Relaxed structures: I4/mmm Mn2Au(001) on Pm-3n Nb3Ge(100)

5 cells of Mn2Au(001) on 2 of Nb3Ge(100), with [120] along [011]; the film is strained by −1.8% and −1.8% in the plane and +2.0% along its normal. The learned potential PET-MAD placed the film on the substrate, for up to three pairs of terminations. DFT then relaxed up to 6 Å on each side of the interface, with the rest of the substrate held and the rest of the film rigid, and the same atoms of each slab alone.

The interface (15 Au, 10 Ge, 30 Mn and 30 Nb atoms), relaxed in r2SCAN+rVV10:
85
Lattice="5.1336 5.1336 0 -5.1336 5.1336 0 0 0 38.4" pbc="T T F"
Ge -2.564 2.573 7.175
Ge 2.569 2.573 7.175
Nb -3.899 5.131 7.187
Nb -1.23 5.136 7.19
Nb 1.235 5.131 7.187
Nb 3.904 5.136 7.19
Nb 0.003 2.568 8.168
Nb 0.003 7.701 8.168
Nb -2.566 3.854 9.607
Nb 2.568 3.854 9.607
Nb -2.566 6.415 9.605
Nb 2.567 6.415 9.605
Ge 0 5.132 9.672
Ge 0 10.265 9.672
Nb -0.001 2.565 10.857
Nb -0.001 7.699 10.857
Ge -2.567 2.567 12.162
Ge 2.567 2.567 12.162
Nb -3.85 5.134 12.162
Nb -1.283 5.134 12.162
Nb 1.283 5.134 12.162
Nb 3.85 5.134 12.162
Nb -0.006 2.491 13.521
Nb 0.006 7.726 13.459
Ge 0.006 5.114 14.503
Nb -2.611 6.398 14.688
Nb 2.57 6.351 14.663
Nb -2.537 3.798 14.848
Nb 2.54 3.775 14.825
Ge -0.007 10.183 14.76
Nb -0.073 7.689 16.089
Nb 0.031 2.253 16.256
Nb 1.102 5.026 16.978
Ge -1.55 5.622 16.965
Ge 2.45 7.38 17.139
Nb 3.834 5.033 17.425
Nb -3.821 4.628 17.832
Nb 2.332 2.627 17.914
Nb -0.737 3.59 18.347
Nb 0.079 7.073 18.566
Mn 0.288 1.403 19.694
Mn 1.445 4.619 19.828
Mn -1.961 5.585 19.778
Mn 2.483 7.47 19.784
Mn -0.926 8.95 19.862
Mn 2.33 2.509 21.12
Mn -3.869 4.449 21.078
Mn -0.704 3.54 21.205
Mn 0.252 6.595 21.248
Mn 3.385 5.632 21.259
Au 0.335 1.445 22.625
Au -1.833 5.56 22.626
Au 1.336 4.543 22.657
Au 2.332 7.653 22.656
Au -0.765 8.664 22.658
Mn 2.341 2.489 24.098
Mn -0.731 3.515 24.077
Mn -3.839 4.536 24.099
Mn 3.374 5.591 24.097
Mn 0.263 6.588 24.085
Mn 0.282 1.462 25.458
Mn 1.309 4.542 25.458
Mn -1.771 5.568 25.458
Mn 2.336 7.622 25.458
Mn -0.744 8.649 25.458
Au 2.336 2.488 26.912
Au -0.744 3.515 26.912
Au -3.824 4.542 26.912
Au 3.363 5.568 26.912
Au 0.282 6.595 26.912
Mn 0.282 1.462 28.366
Mn 1.309 4.542 28.366
Mn -1.771 5.568 28.366
Mn 2.336 7.622 28.366
Mn -0.744 8.649 28.366
Mn 2.336 2.488 29.768
Mn -0.744 3.515 29.768
Mn -3.824 4.542 29.768
Mn 3.363 5.568 29.768
Mn 0.282 6.595 29.768
Au 0.282 1.462 31.222
Au 1.309 4.542 31.222
Au -1.771 5.568 31.222
Au 2.336 7.622 31.222
Au -0.744 8.649 31.222

The strained slab of I4/mmm Mn2Au(001) alone (15 Au and 30 Mn atoms), relaxed in r2SCAN+rVV10:
45
Lattice="5.1336 5.1336 0 -5.1336 5.1336 0 0 0 25.6" pbc="T T F"
Mn 0.287 1.467 7.094
Mn 1.314 4.547 7.094
Mn -1.766 5.574 7.094
Mn 2.341 7.627 7.094
Mn -0.739 8.654 7.094
Mn 2.341 2.494 8.452
Mn -0.739 3.52 8.452
Mn -3.82 4.547 8.452
Mn 3.368 5.574 8.452
Mn 0.287 6.6 8.452
Au 0.287 1.467 9.94
Au 1.314 4.547 9.94
Au -1.766 5.574 9.94
Au 2.341 7.627 9.94
Au -0.739 8.654 9.94
Mn 2.341 2.494 11.388
Mn -0.739 3.52 11.388
Mn -3.82 4.547 11.388
Mn 3.368 5.574 11.388
Mn 0.287 6.6 11.388
Mn 0.287 1.467 12.774
Mn 1.314 4.547 12.774
Mn -1.766 5.574 12.774
Mn 2.341 7.627 12.774
Mn -0.739 8.654 12.774
Au 2.341 2.494 14.228
Au -0.739 3.52 14.228
Au -3.82 4.547 14.228
Au 3.368 5.574 14.228
Au 0.287 6.6 14.228
Mn 0.287 1.467 15.682
Mn 1.314 4.547 15.682
Mn -1.766 5.574 15.682
Mn 2.341 7.627 15.682
Mn -0.739 8.654 15.682
Mn 2.341 2.494 17.084
Mn -0.739 3.52 17.084
Mn -3.82 4.547 17.084
Mn 3.368 5.574 17.084
Mn 0.287 6.6 17.084
Au 0.287 1.467 18.538
Au 1.314 4.547 18.538
Au -1.766 5.574 18.538
Au 2.341 7.627 18.538
Au -0.739 8.654 18.538

The interface (15 Au, 10 Ge, 30 Mn and 30 Nb atoms), relaxed in r2SCAN+rVV10:
85
Lattice="5.1336 5.1336 0 -5.1336 5.1336 0 0 0 38.4" pbc="T T F"
Nb -0.009 2.557 6.837
Nb -0.009 7.691 6.837
Ge -0.005 5.129 8.05
Ge 5.128 5.129 8.05
Nb -2.568 3.801 8.096
Nb 2.565 3.801 8.096
Nb -2.57 6.461 8.106
Nb 2.564 6.461 8.106
Nb 0.004 2.564 9.233
Nb 0.004 7.698 9.233
Nb -3.842 5.132 10.582
Nb -1.29 5.132 10.584
Nb 1.292 5.132 10.582
Nb 3.844 5.132 10.584
Ge -2.564 2.565 10.671
Ge -2.564 7.698 10.671
Nb 0.003 2.566 11.871
Nb 0.003 7.699 11.871
Ge 0 0 13.17
Nb -2.567 3.85 13.17
Nb 2.567 3.85 13.17
Ge 0 5.134 13.17
Nb -2.567 6.417 13.17
Nb 2.567 6.417 13.17
Nb -0.019 2.561 14.499
Nb 0.033 7.707 14.489
Nb -1.312 5.113 15.64
Nb 1.326 5.143 15.641
Ge -2.56 7.68 15.619
Ge -2.556 2.565 15.753
Nb -3.849 5.125 15.766
Nb 3.865 5.146 15.757
Nb -0.037 2.466 17.224
Nb 0.053 7.773 17.198
Ge -0.002 5.115 17.889
Nb 2.386 3.841 18.056
Nb -2.319 6.479 18.163
Nb -2.475 3.921 18.321
Nb 2.464 6.372 18.341
Ge -0.014 10.243 18.333
Mn -0.821 2.055 20.139
Mn 0.732 8.173 20.121
Mn 0.038 5.08 20.267
Mn 3.173 4.16 20.405
Mn -3.383 5.996 20.384
Mn -2.135 4.023 21.485
Mn 2.064 6.202 21.508
Mn -1.196 7.074 21.528
Mn 1.075 3.07 21.58
Mn 5.046 5.092 21.691
Au -1.052 2.054 23.026
Au -0.043 5.095 23.013
Au 0.941 8.149 23.009
Au 3.024 4.064 23.11
Au -3.14 6.102 23.096
Mn 0.969 3.045 24.511
Mn -2.111 4.054 24.479
Mn 5.077 5.094 24.514
Mn 2.007 6.138 24.48
Mn -1.074 7.13 24.501
Mn -1.079 2.012 25.863
Mn 3.027 4.066 25.863
Mn -0.053 5.092 25.863
Mn -3.133 6.119 25.863
Mn 0.974 8.172 25.863
Au 0.974 3.039 27.318
Au -2.106 4.066 27.318
Au 5.081 5.092 27.318
Au 2.001 6.119 27.318
Au -1.079 7.146 27.318
Mn -1.079 2.012 28.772
Mn 3.027 4.066 28.772
Mn -0.053 5.092 28.772
Mn -3.133 6.119 28.772
Mn 0.974 8.172 28.772
Mn 0.974 3.039 30.174
Mn -2.106 4.066 30.174
Mn 5.081 5.092 30.174
Mn 2.001 6.119 30.174
Mn -1.079 7.146 30.174
Au -1.079 2.012 31.628
Au 3.027 4.066 31.628
Au -0.053 5.092 31.628
Au -3.133 6.119 31.628
Au 0.974 8.172 31.628
